Relaxed crystal structures

KTl2MoF6 (Fm-3m), relaxed in PBE:
{"group": "Fm-3m", "cell": {"a": 9.204}, "sites": [["K", "4a", 0, 0, 0], ["Tl", "8c", 0.25, 0.25, 0.25], ["Mo", "4b", 0.5, 0.5, 0.5], ["F", "24e", 0.2758, 0, 0]]}

K2NaCuF6 (Fm-3m), relaxed in PBE:
{"group": "Fm-3m", "cell": {"a": 8.391}, "sites": [["Na", "4a", 0, 0, 0], ["K", "8c", 0.25, 0.25, 0.25], ["Cu", "4b", 0.5, 0.5, 0.5], ["F", "24e", 0.2703, 0, 0]]}

Cs2KAgF6 (Fm-3m), relaxed in PBE:
{"group": "Fm-3m", "cell": {"a": 9.404}, "sites": [["K", "4a", 0, 0, 0], ["Cs", "8c", 0.25, 0.25, 0.25], ["Ag", "4b", 0.5, 0.5, 0.5], ["F", "24e", 0.2749, 0, 0]]}

K2NiPdF6 (Fm-3m), relaxed in PBE:
{"group": "Fm-3m", "cell": {"a": 8.376}, "sites": [["Ni", "4a", 0, 0, 0], ["K", "8c", 0.25, 0.25, 0.25], ["Pd", "4b", 0.5, 0.5, 0.5], ["F", "24e", 0.2382, 0, 0]]}

K2NaFeF6 (Fm-3m), relaxed in PBE:
{"group": "Fm-3m", "cell": {"a": 8.473}, "sites": [["Na", "4a", 0, 0, 0], ["K", "8c", 0.25, 0.25, 0.25], ["Fe", "4b", 0.5, 0.5, 0.5], ["F", "24e", 0.2684, 0, 0]]}

K2NbVF6 (Fm-3m), relaxed in PBE:
{"group": "Fm-3m", "cell": {"a": 8.567}, "sites": [["V", "4a", 0, 0, 0], ["K", "8c", 0.25, 0.25, 0.25], ["Nb", "4b", 0.5, 0.5, 0.5], ["F", "24e", 0.2422, 0, 0]]}

K2FeIO6 (Fm-3m), relaxed in PBE:
{"group": "Fm-3m", "cell": {"a": 7.953}, "sites": [["I", "4a", 0, 0, 0], ["K", "8c", 0.25, 0.25, 0.25], ["Fe", "4b", 0.5, 0.5, 0.5], ["O", "24e", 0.2431, 0, 0]]}

K2MnIrO6 (Fm-3m), relaxed in PBE:
{"group": "Fm-3m", "cell": {"a": 7.753}, "sites": [["Mn", "4a", 0, 0, 0], ["K", "8c", 0.25, 0.25, 0.25], ["Ir", "4b", 0.5, 0.5, 0.5], ["O", "24e", 0.2493, 0, 0]]}

K2NaMoF6 (Fm-3m), relaxed in PBE:
{"group": "Fm-3m", "cell": {"a": 8.65}, "sites": [["Na", "4a", 0, 0, 0], ["K", "8c", 0.25, 0.25, 0.25], ["Mo", "4b", 0.5, 0.5, 0.5], ["F", "24e", 0.2615, 0, 0]]}

KNiF3 (Pm-3m), relaxed in PBE:
{"group": "Pm-3m", "cell": {"a": 4.059}, "sites": [["Ni", "1a", 0, 0, 0], ["K", "1b", 0.5, 0.5, 0.5], ["F", "3d", 0.5, 0, 0]]}
